Relaxed point defects in Sc5HfN4 (C2/m)

Each is one defect in a periodic cell, named by the atoms that it adds and removes. Nearby atoms may have rearranged, and its site needn't be the most stable one. Unless it was free, the lattice is the bulk crystal's, which may come from another functional.

One interstitial H atom (HHf8N32Sc40), relaxed in PBEsol with the lattice free:
81
Lattice="1.491 -6.3578 -6.2292 -1.491 -6.3578 6.2292 -13.7993 0 0.008" pbc="T T T"
H -10.159 -6.354 -5.708
Sc -7.917 -6.354 -5.089
N -5.785 -6.354 -4.675
Sc -3.625 -6.354 -4.061
Sc -10.526 -7.96 -4.044
Sc -10.526 -4.749 -4.044
N -8.338 -7.944 -3.663
N -1.434 -6.354 -3.661
N -8.338 -4.765 -3.663
Hf -6.157 -7.943 -3.121
Hf 0.747 -6.354 -3.123
Hf -6.157 -4.766 -3.121
N -10.876 -9.533 -2.574
N -3.977 -7.944 -2.58
N -10.877 -6.354 -2.573
N -3.977 -4.765 -2.58
N -10.876 -3.176 -2.574
Sc -8.682 -9.531 -2.177
Sc -1.785 -7.944 -2.18
Sc -8.688 -6.354 -2.181
Sc -1.785 -4.765 -2.18
Sc -8.682 -3.178 -2.177
N -6.522 -9.533 -1.564
N 0.375 -7.943 -1.567
N -6.524 -6.354 -1.564
N 0.375 -4.766 -1.567
N -6.522 -3.176 -1.564
Sc -11.276 -11.105 -1.153
Sc -11.276 -1.604 -1.153
Sc -4.381 -9.532 -1.149
Sc -11.282 -7.94 -1.144
Sc -4.382 -6.354 -1.149
Sc -11.282 -4.769 -1.144
Sc -4.381 -3.177 -1.149
Sc -6.897 -11.121 -0.005
Sc -0.001 -9.532 -0.006
Sc -6.899 -7.943 -0.005
Sc -0.001 -6.354 -0.005
Sc -6.899 -4.766 -0.005
Sc -0.001 -3.177 -0.006
Sc -6.897 -1.588 -0.005
Sc -2.517 -11.123 1.136
Sc -9.422 -9.533 1.139
Sc -2.52 -7.944 1.138
Sc -9.421 -6.354 1.142
Sc -2.52 -4.765 1.138
Sc -9.422 -3.176 1.139
Sc -2.517 -1.586 1.136
N -0.373 -11.123 1.552
N -7.277 -9.533 1.553
N -0.378 -7.942 1.553
N -7.278 -6.354 1.555
N -0.378 -4.767 1.553
N -7.277 -3.176 1.553
N -0.373 -1.586 1.552
Sc -5.114 -9.532 2.168
Sc -12.015 -7.94 2.176
Sc -5.114 -6.354 2.169
Sc -12.015 -4.769 2.176
Sc -5.114 -3.177 2.168
N -2.925 -9.534 2.568
N -9.823 -7.942 2.571
N -2.923 -6.354 2.568
N -9.823 -4.767 2.571
N -2.925 -3.175 2.568
Hf -0.747 -9.532 3.107
Hf -7.646 -7.944 3.109
Hf -0.744 -6.354 3.112
Hf -7.646 -4.765 3.109
Hf -0.747 -3.177 3.107
N -5.467 -7.944 3.65
N -12.366 -6.354 3.662
N -5.467 -4.765 3.65
Sc -3.274 -7.944 4.052
Sc -10.179 -6.354 4.055
Sc -3.274 -4.765 4.052
N -14.912 -7.944 4.674
N -8.014 -6.354 4.668
N -14.912 -4.765 4.674
Sc -5.871 -6.354 5.081
Sc -1.513 -6.354 6.218
